Relaxed structures: P42/mnm V8N(100) on Pm-3m Sr3BiN(110)

3 cells of V8N(100) on 2 of Sr3BiN(110), with [011] along [1-11]; the film is strained by +1.8% and −1.9% in the plane and +0.3% along its normal. The learned potential PET-MAD placed the film on the substrate, for up to three pairs of terminations. DFT then relaxed up to 6 Å on each side of the interface, with the rest of the substrate held and the rest of the film rigid, and the same atoms of each slab alone.

The interface (12 Bi, 21 N, 36 Sr and 72 V atoms), relaxed in r2SCAN+rVV10:
141
Lattice="5.2091 7.3668 0 -5.2091 7.3668 0 0 0 48" pbc="T T F"
Sr -2.605 9.46 6.777
Sr 2.605 9.46 6.777
Sr 0.003 7.148 8.101
Sr 0.003 14.515 8.101
N -2.608 7.582 8.17
N 2.601 7.582 8.17
Bi 0.001 3.574 8.309
Bi 0.001 10.941 8.309
Sr -2.602 5.397 9.837
Sr 2.607 5.397 9.837
Sr -2.604 9.079 10.186
Sr 2.605 9.079 10.186
Bi 0 0 11.864
N -2.605 3.683 11.864
Sr 0 3.683 11.864
N 2.605 3.683 11.864
Bi 0 7.367 11.864
Sr 0 11.05 11.864
Sr -2.605 5.525 13.705
Sr 2.605 5.525 13.705
Sr -2.605 9.209 13.705
Sr 2.605 9.209 13.705
Sr 0 0 15.547
Bi 0 3.683 15.547
N -2.605 7.367 15.547
Sr 0 7.367 15.547
N 2.605 7.367 15.547
Bi 0 11.05 15.547
Sr -2.605 5.525 17.389
Sr 2.605 5.525 17.389
Sr -2.605 9.209 17.389
Sr 2.605 9.209 17.389
Bi 0 0 19.23
N -2.605 3.683 19.23
Sr 0 3.683 19.23
N 2.605 3.683 19.23
Bi 0 7.367 19.23
Sr 0 11.05 19.23
Sr -2.605 5.525 21.072
Sr 2.605 5.525 21.072
Sr -2.605 9.209 21.072
Sr 2.605 9.209 21.072
Bi 0.002 3.688 22.84
Sr -0.003 0.151 22.853
N -2.618 7.336 22.942
Sr 0.006 7.309 22.878
Bi -0.008 10.986 22.903
N 2.623 7.327 22.968
Sr -2.767 5.453 24.548
Sr 2.8 5.455 24.662
Sr -2.481 9.077 24.919
Sr 2.466 9.079 24.91
Sr 0.042 3.697 26.266
Bi -0.092 7.197 26.312
Bi -5.144 7.455 26.299
N 2.581 10.865 26.81
N 2.577 3.835 26.946
Sr -0.062 10.777 27.359
Sr -2.677 5.796 27.912
Sr 2.577 6.452 28.1
V 2.976 10.454 28.531
V 2.21 3.181 28.602
V -0.28 1.671 28.799
V -3.524 8.234 28.808
V -0.954 8.062 29.118
V 0.076 4.524 29.216
V -0.11 14.092 30.444
V 1.487 11.578 30.495
V 3.277 9.021 30.614
V 0.738 9.207 30.74
V -0.909 11.726 30.779
V 1.804 4.441 30.931
V 0.021 6.804 30.924
V -1.761 9.373 30.883
V 0.847 1.909 31.026
V -1.015 4.194 31.022
V -2.593 6.856 31.033
V 2.591 6.787 31.058
N -2.649 4.986 31.865
N -4.338 7.433 31.908
N -0.876 2.473 31.979
V 3.517 5.593 32.934
V 1.739 8.054 32.948
V 4.446 8.087 32.927
V 0.037 10.512 32.9
V 2.649 10.572 32.925
V 0.942 13.019 32.878
V 0.917 5.647 33.042
V -0.781 8.107 33.047
V -2.495 10.553 33.019
V 0.236 3.298 33.318
V -1.546 5.738 33.279
V -3.23 8.212 33.281
V 2.832 6.968 34.904
V 1.096 9.424 34.904
V -0.641 11.879 34.904
V 3.542 9.318 35.171
V 1.805 11.773 35.171
V 0.069 14.229 35.171
V 0.876 1.898 35.27
V -0.86 4.353 35.27
V 1.824 4.41 35.299
V -2.596 6.809 35.27
V 0.088 6.865 35.299
V -1.649 9.321 35.299
N 1.735 6.19 36.274
N -0.002 8.645 36.274
N -1.738 11.101 36.274
V 3.391 5.521 37.228
V 1.654 7.977 37.228
V -0.082 10.433 37.228
V 4.345 8.04 37.258
V 2.609 10.496 37.258
V 0.872 12.952 37.258
V -0.057 3.081 37.385
V -1.794 5.537 37.385
V -3.53 7.992 37.385
V 0.653 5.423 37.657
V -1.084 7.879 37.657
V -2.82 10.335 37.657
V 3.312 9.151 39.235
V 1.575 11.606 39.235
V -0.161 14.062 39.235
V 2.542 6.763 39.415
V 0.805 9.218 39.415
V -0.931 11.674 39.415
V 0.736 1.807 39.61
V -1 4.263 39.61
V 1.71 4.333 39.618
V -2.736 6.718 39.61
V -0.026 6.789 39.618
V -1.762 9.245 39.618
N -0.77 2.581 40.732
N -2.507 5.037 40.732
N -4.243 7.493 40.732
V 3.434 5.547 41.293
V 1.698 8.002 41.293
V 4.316 8.02 41.259
V -0.039 10.458 41.293
V 2.58 10.475 41.259
V 0.843 12.931 41.259

The strained slab of P42/mnm V8N(100) alone (9 N and 72 V atoms), relaxed in r2SCAN+rVV10:
81
Lattice="5.2091 7.3668 0 -5.2091 7.3668 0 0 0 25.6" pbc="T T F"
V 0.267 2.905 6.604
V -1.469 5.36 6.604
V -3.206 7.815 6.604
V 0.57 5.528 6.658
V -1.167 7.984 6.658
V -2.903 10.439 6.658
V 3.294 9.194 8.136
V 1.557 11.649 8.136
V -0.179 14.105 8.136
V 2.559 6.845 8.462
V 0.822 9.301 8.463
V -0.914 11.756 8.462
V 1.74 4.439 8.608
V 0.003 6.894 8.608
V -1.733 9.35 8.607
V 0.901 1.901 8.722
V -0.835 4.357 8.721
V -2.571 6.812 8.722
N -0.882 2.495 9.569
N -2.619 4.95 9.57
N -4.355 7.406 9.57
V 4.38 8.087 10.515
V 2.643 10.543 10.516
V 0.907 12.998 10.516
V 3.513 5.62 10.566
V 1.776 8.076 10.566
V 0.04 10.531 10.566
V 0.979 5.666 10.703
V -0.757 8.122 10.703
V -2.494 10.577 10.703
V 0.213 3.287 10.944
V -1.523 5.742 10.944
V -3.259 8.198 10.944
V 2.839 6.975 12.554
V 1.103 9.43 12.554
V -0.634 11.886 12.554
V 3.549 9.324 12.821
V 1.812 11.78 12.821
V 0.076 14.235 12.821
V 0.883 1.904 12.92
V -0.853 4.36 12.92
V 1.831 4.416 12.949
V -2.589 6.815 12.92
V 0.095 6.872 12.949
V -1.642 9.327 12.949
N 1.742 6.196 13.924
N 0.005 8.652 13.924
N -1.731 11.108 13.924
V 3.398 5.528 14.878
V 1.661 7.984 14.878
V 4.352 8.047 14.908
V -0.075 10.439 14.878
V 2.616 10.502 14.908
V 0.879 12.958 14.908
V -0.05 3.087 15.035
V -1.787 5.543 15.035
V -3.523 7.999 15.035
V 0.66 5.43 15.307
V -1.077 7.886 15.307
V -2.813 10.341 15.307
V 3.319 9.157 16.885
V 1.582 11.613 16.885
V -0.154 14.069 16.885
V 2.549 6.769 17.065
V 0.812 9.225 17.065
V -0.924 11.68 17.065
V 0.743 1.813 17.26
V -0.993 4.269 17.26
V 1.717 4.34 17.269
V -2.729 6.725 17.26
V -0.019 6.796 17.269
V -1.755 9.251 17.269
N -0.763 2.588 18.382
N -2.5 5.044 18.382
N -4.236 7.499 18.382
V 3.441 5.553 18.943
V 1.705 8.009 18.943
V 4.323 8.026 18.909
V -0.032 10.465 18.943
V 2.587 10.482 18.909
V 0.85 12.938 18.909

The interface (12 Bi, 21 N, 36 Sr and 72 V atoms), relaxed in r2SCAN+rVV10:
141
Lattice="5.2091 7.3668 0 -5.2091 7.3668 0 0 0 48" pbc="T T F"
Sr -2.605 9.46 6.737
Sr 2.605 9.46 6.737
Sr 0.003 7.148 8.061
N -2.608 7.582 8.13
N 2.601 7.582 8.13
Sr 0.003 14.515 8.061
Bi 0.001 3.574 8.269
Bi 0.001 10.941 8.269
Sr -2.602 5.397 9.797
Sr 2.607 5.397 9.797
Sr -2.604 9.079 10.146
Sr 2.605 9.079 10.146
Bi 0 0 11.824
N -2.605 3.683 11.824
Sr 0 3.683 11.824
N 2.605 3.683 11.824
Bi 0 7.367 11.824
Sr 0 11.05 11.824
Sr -2.605 5.525 13.665
Sr 2.605 5.525 13.665
Sr -2.605 9.209 13.665
Sr 2.605 9.209 13.665
Sr 0 0 15.507
Bi 0 3.683 15.507
N -2.605 7.367 15.507
Sr 0 7.367 15.507
N 2.605 7.367 15.507
Bi 0 11.05 15.507
Sr -2.605 5.525 17.349
Sr 2.605 5.525 17.349
Sr -2.605 9.209 17.349
Sr 2.605 9.209 17.349
Bi 0 0 19.191
N -2.605 3.683 19.191
Sr 0 3.683 19.191
N 2.605 3.683 19.191
Bi 0 7.367 19.191
Sr 0 11.05 19.191
Sr -2.605 5.525 21.032
Sr 2.605 5.525 21.032
Sr -2.605 9.209 21.032
Sr 2.605 9.209 21.032
Sr -0.006 0.108 22.829
Sr 0.004 7.319 22.817
Bi -0.012 3.683 22.863
N -2.597 7.335 22.877
N 2.597 7.371 22.934
Bi -0.014 11.024 22.901
Sr -2.691 5.526 24.483
Sr 2.451 9.165 24.715
Sr 2.701 5.524 24.778
Sr -2.46 9.12 24.926
Bi -5.065 7.377 26.202
Bi -0.016 7.202 26.305
Sr -0.062 3.579 26.393
N 2.572 3.694 26.747
N 2.544 10.766 27.088
Sr -0.054 11.058 27.158
Sr -2.602 5.974 27.923
Sr 2.772 7.803 28.071
V 2.404 3.561 28.512
V -3.869 8.571 28.778
V 2.559 10.73 28.935
V -1.135 8.46 29.017
V 0.609 5.743 29.107
V -0.186 3.15 29.204
N -1.077 10.313 29.463
N 2.454 5.359 29.555
N 0.637 7.665 29.662
V 0.623 9.473 30.566
V -1.277 11.923 30.612
V 5.056 7.18 30.663
V 2.161 6.969 30.848
V 3.271 9.423 30.818
V 1.443 12.08 30.765
V -1.204 4.638 30.861
V -2.885 7.158 30.861
V 0.664 2.164 31.011
V 1.351 4.524 31.109
V -0.494 7 31.127
V -2.085 9.499 31.058
V 3.898 8.188 32.739
V 2.152 10.676 32.71
V 0.427 13.137 32.671
V -0.3 10.763 32.941
V 3.167 5.855 32.989
V 1.43 8.322 32.976
V 2.399 3.468 33.073
V -2.06 5.876 33.129
V 0.629 5.925 33.108
V -3.759 8.329 33.139
V -1.104 8.376 33.101
V -0.301 3.416 33.166
N -0.222 1.621 34.086
N -1.97 4.079 34.078
N -3.716 6.529 34.078
V 2.382 7.149 35.083
V 5.064 7.207 35.053
V 0.646 9.604 35.083
V 3.327 9.662 35.053
V -1.091 12.06 35.083
V 1.591 12.118 35.053
V 1.571 4.748 35.183
V -0.166 7.204 35.183
V -1.902 9.66 35.183
V 0.86 2.402 35.449
V -0.877 4.858 35.449
V -2.613 7.314 35.449
V 3.45 6.069 37.048
V 1.714 8.525 37.048
V -0.022 10.981 37.048
V 4.206 8.446 37.275
V 2.469 10.901 37.275
V 0.733 13.357 37.275
V -0.183 3.505 37.438
V -1.919 5.96 37.438
V -3.655 8.416 37.438
V 2.443 3.521 37.457
V 0.707 5.977 37.457
V -1.03 8.432 37.457
N 2.336 5.288 38.421
N 0.6 7.743 38.421
N -1.136 10.199 38.421
V 2.374 7.156 39.339
V 4.991 7.163 39.34
V 0.637 9.612 39.339
V 3.254 9.618 39.34
V -1.099 12.068 39.339
V 1.518 12.074 39.34
V 0.64 2.243 39.502
V -1.096 4.699 39.502
V -2.833 7.154 39.502
V 1.357 4.592 39.877
V -0.379 7.047 39.877
V -2.115 9.503 39.877
V 3.362 6.009 41.336
V 4.047 8.337 41.252
V 1.625 8.465 41.336
V 2.311 10.793 41.252
V -0.111 10.92 41.336
V 0.575 13.249 41.252

The strained slab of P42/mnm V8N(100) alone (9 N and 72 V atoms), relaxed in r2SCAN+rVV10:
81
Lattice="5.2091 7.3668 0 -5.2091 7.3668 0 0 0 25.6" pbc="T T F"
V -0.286 3.44 6.676
V 2.283 3.436 6.674
V -2.023 5.896 6.676
V 0.547 5.891 6.674
V -1.189 8.347 6.674
V -3.76 8.351 6.676
N 2.427 5.367 7.231
N 0.69 7.823 7.231
N -1.046 10.278 7.231
V 2.205 7.051 8.342
V 4.88 7.102 8.33
V 0.469 9.507 8.342
V 3.144 9.557 8.33
V -1.267 11.962 8.342
V 1.408 12.013 8.33
V 0.525 2.179 8.55
V -1.211 4.635 8.55
V -2.947 7.091 8.55
V 1.283 4.56 8.717
V -0.453 7.015 8.717
V -2.19 9.471 8.717
V 3.874 8.228 10.295
V 2.137 10.684 10.295
V 0.401 13.14 10.295
V 3.151 5.876 10.579
V 1.415 8.332 10.579
V -0.321 10.787 10.579
V 2.353 3.472 10.707
V 0.616 5.928 10.707
V -1.12 8.383 10.707
V -0.331 3.417 10.757
V -2.067 5.872 10.757
V -3.803 8.328 10.757
N -0.259 1.624 11.686
N -1.995 4.08 11.686
N -3.732 6.536 11.686
V 2.359 7.153 12.683
V 5.04 7.211 12.653
V 0.622 9.608 12.683
V 3.304 9.667 12.653
V -1.114 12.064 12.683
V 1.568 12.122 12.653
V 1.547 4.753 12.784
V -0.189 7.208 12.784
V -1.926 9.664 12.784
V 0.836 2.407 13.05
V -0.9 4.862 13.05
V -2.636 7.318 13.05
V 3.427 6.074 14.649
V 1.691 8.53 14.649
V -0.046 10.985 14.649
V 4.182 8.45 14.876
V 2.446 10.906 14.876
V 0.71 13.361 14.876
V -0.206 3.509 15.039
V -1.942 5.965 15.039
V -3.679 8.42 15.039
V 2.42 3.525 15.057
V 0.683 5.981 15.057
V -1.053 8.437 15.057
N 2.313 5.292 16.022
N 0.577 7.748 16.022
N -1.16 10.203 16.022
V 2.35 7.161 16.94
V 4.967 7.167 16.941
V 0.614 9.616 16.94
V 3.231 9.623 16.941
V -1.122 12.072 16.94
V 1.495 12.078 16.941
V 0.617 2.248 17.103
V -1.12 4.703 17.103
V -2.856 7.159 17.103
V 1.334 4.596 17.477
V -0.402 7.052 17.477
V -2.139 9.507 17.477
V 3.338 6.013 18.937
V 4.024 8.342 18.852
V 1.602 8.469 18.937
V 2.288 10.797 18.852
V -0.134 10.925 18.937
V 0.551 13.253 18.852

The interface (12 Bi, 21 N, 36 Sr and 72 V atoms), relaxed in r2SCAN+rVV10:
141
Lattice="5.2091 7.3668 0 -5.2091 7.3668 0 0 0 48" pbc="T T F"
Sr -2.605 9.46 6.617
Sr 2.605 9.46 6.617
Sr 0.003 7.148 7.94
Sr 0.003 14.515 7.94
N -2.608 7.582 8.01
N 2.601 7.582 8.01
Bi 0.001 3.574 8.148
Bi 0.001 10.941 8.148
Sr -2.602 5.397 9.677
Sr 2.607 5.397 9.677
Sr -2.604 9.079 10.026
Sr 2.605 9.079 10.026
Bi 0 0 11.703
N -2.605 3.683 11.703
Sr 0 3.683 11.703
N 2.605 3.683 11.703
Bi 0 7.367 11.703
Sr 0 11.05 11.703
Sr -2.605 5.525 13.545
Sr 2.605 5.525 13.545
Sr -2.605 9.209 13.545
Sr 2.605 9.209 13.545
Sr 0 0 15.386
Bi 0 3.683 15.386
N -2.605 7.367 15.386
Sr 0 7.367 15.386
N 2.605 7.367 15.386
Bi 0 11.05 15.386
Sr -2.605 5.525 17.228
Sr 2.605 5.525 17.228
Sr -2.605 9.209 17.228
Sr 2.605 9.209 17.228
Bi 0 0 19.07
N -2.605 3.683 19.07
Sr 0 3.683 19.07
N 2.605 3.683 19.07
Bi 0 7.367 19.07
Sr 0 11.05 19.07
Sr -2.605 5.525 20.912
Sr 2.605 5.525 20.912
Sr -2.605 9.209 20.912
Sr 2.605 9.209 20.912
Bi -0.006 3.562 22.689
Sr -5.205 7.37 22.659
Sr 0.004 7.46 22.712
Bi 0.004 11.039 22.699
N -2.636 7.338 22.785
N 2.652 7.368 22.774
Sr -2.491 5.262 24.349
Sr 2.476 5.28 24.338
Sr -2.554 9.125 24.812
Sr 2.601 9.121 24.826
Bi 0.1 7.301 26.073
N 2.608 3.833 26.289
N -2.632 3.877 26.402
Sr 0.002 3.507 26.926
Sr -0.012 10.726 27.001
Bi 0.005 0.22 27.487
Sr -2.348 5.989 27.628
Sr 2.487 5.744 27.743
V 3.916 8.592 29.875
V 2.195 10.99 29.909
V 0.396 13.429 29.92
V -4.068 8.424 30.264
V -0.607 3.514 30.424
V 1.882 3.45 30.37
V 0.109 5.898 30.407
V -1.561 8.316 30.383
V 1.024 8.339 30.536
V -2.447 5.926 30.596
V -0.717 10.828 30.561
V 2.752 5.897 30.677
N 2.835 7.802 31.248
N 1.082 10.235 31.247
N -0.646 12.696 31.314
V 4.477 7.123 32.314
V 2.718 9.558 32.296
V 0.984 11.992 32.319
V 0.194 2.229 32.377
V -1.556 4.663 32.44
V -3.314 7.165 32.421
V 0.983 4.642 32.504
V -0.749 7.105 32.5
V -2.485 9.555 32.472
V 1.74 7.033 32.717
V -0.002 9.466 32.701
V -1.742 11.918 32.741
V -4.354 8.239 34.345
V -0.882 3.311 34.359
V -2.627 5.768 34.368
V 3.6 8.33 34.59
V 1.862 10.783 34.598
V 0.127 13.245 34.601
V 2.811 5.942 34.703
V -1.596 8.336 34.747
V 1.076 8.394 34.691
V -0.654 10.843 34.697
V 1.875 3.424 34.752
V 0.135 5.88 34.751
N 0.215 4.093 35.712
N -1.521 6.549 35.712
N -3.258 9.005 35.712
V 0.303 2.314 36.686
V -1.433 4.769 36.686
V -3.17 7.225 36.686
V 4.567 7.167 36.716
V 2.831 9.622 36.716
V 1.094 12.078 36.716
V 2.033 7.223 36.827
V 0.296 9.679 36.827
V -1.44 12.134 36.827
V 1.323 4.88 37.052
V -0.413 7.336 37.052
V -2.15 9.791 37.052
V 3.874 8.52 38.706
V 2.138 10.976 38.706
V 0.401 13.431 38.706
V -0.572 3.536 38.913
V -2.308 5.992 38.913
V -4.044 8.448 38.913
V 1.993 3.511 39
V 0.257 5.966 39
V -1.48 8.422 39
V 2.9 5.995 39.109
V 1.164 8.45 39.109
V -0.572 10.906 39.109
N 2.791 7.758 40.185
N 1.054 10.214 40.185
N -0.682 12.67 40.185
V 4.619 7.209 40.799
V 2.883 9.665 40.799
V 1.147 12.12 40.799
V 0.265 2.288 40.949
V -1.472 4.743 40.949
V -3.208 7.199 40.949
V 1.04 4.678 41.005
V -0.697 7.134 41.005
V -2.433 9.589 41.005
V 1.63 6.934 41.428
V -0.107 9.39 41.428
V -1.843 11.845 41.428

The strained slab of P42/mnm V8N(100) alone (9 N and 72 V atoms), relaxed in r2SCAN+rVV10:
81
Lattice="5.2091 7.3668 0 -5.2091 7.3668 0 0 0 25.6" pbc="T T F"
V 3.946 8.566 7.05
V 2.21 11.021 7.05
V 0.473 13.477 7.05
V 1.889 3.424 7.488
V -0.622 3.493 7.513
V -2.359 5.949 7.513
V 0.152 5.88 7.488
V -1.584 8.335 7.488
V -4.095 8.404 7.513
V 2.734 5.871 7.669
V 0.998 8.326 7.669
V -0.738 10.782 7.669
N 2.826 7.773 8.338
N 1.09 10.228 8.338
N -0.647 12.684 8.338
V 4.471 7.092 9.397
V 2.734 9.547 9.397
V 0.998 12.003 9.397
V 0.175 2.216 9.511
V -1.562 4.671 9.511
V -3.298 7.127 9.511
V 0.987 4.634 9.588
V -0.749 7.089 9.588
V -2.485 9.545 9.588
V 1.739 7.007 9.794
V 0.002 9.462 9.794
V -1.734 11.918 9.794
V -0.888 3.306 11.453
V -2.624 5.761 11.453
V -4.361 8.217 11.453
V 3.592 8.316 11.685
V 1.856 10.771 11.685
V 0.12 13.227 11.685
V 1.874 3.413 11.838
V 0.137 5.869 11.838
V 2.811 5.924 11.786
V -1.599 8.324 11.838
V 1.075 8.38 11.786
V -0.662 10.836 11.786
N 0.214 4.083 12.802
N -1.522 6.539 12.802
N -3.259 8.994 12.802
V 0.302 2.303 13.776
V -1.434 4.759 13.776
V -3.171 7.215 13.776
V 4.566 7.157 13.806
V 2.83 9.612 13.806
V 1.093 12.068 13.806
V 2.032 7.213 13.917
V 0.295 9.668 13.917
V -1.441 12.124 13.917
V 1.322 4.87 14.143
V -0.414 7.325 14.143
V -2.151 9.781 14.143
V 3.873 8.51 15.796
V 2.137 10.965 15.796
V 0.4 13.421 15.796
V -0.573 3.526 16.004
V -2.309 5.982 16.004
V -4.045 8.437 16.004
V 1.992 3.501 16.09
V 0.256 5.956 16.09
V -1.481 8.412 16.09
V 2.9 5.985 16.199
V 1.163 8.44 16.199
V -0.573 10.896 16.199
N 2.79 7.748 17.276
N 1.053 10.204 17.276
N -0.683 12.659 17.276
V 4.618 7.199 17.889
V 2.882 9.654 17.889
V 1.146 12.11 17.889
V 0.264 2.277 18.039
V -1.473 4.733 18.039
V -3.209 7.189 18.039
V 1.039 4.668 18.095
V -0.698 7.124 18.095
V -2.434 9.579 18.095
V 1.629 6.924 18.518
V -0.108 9.379 18.518
V -1.844 11.835 18.518
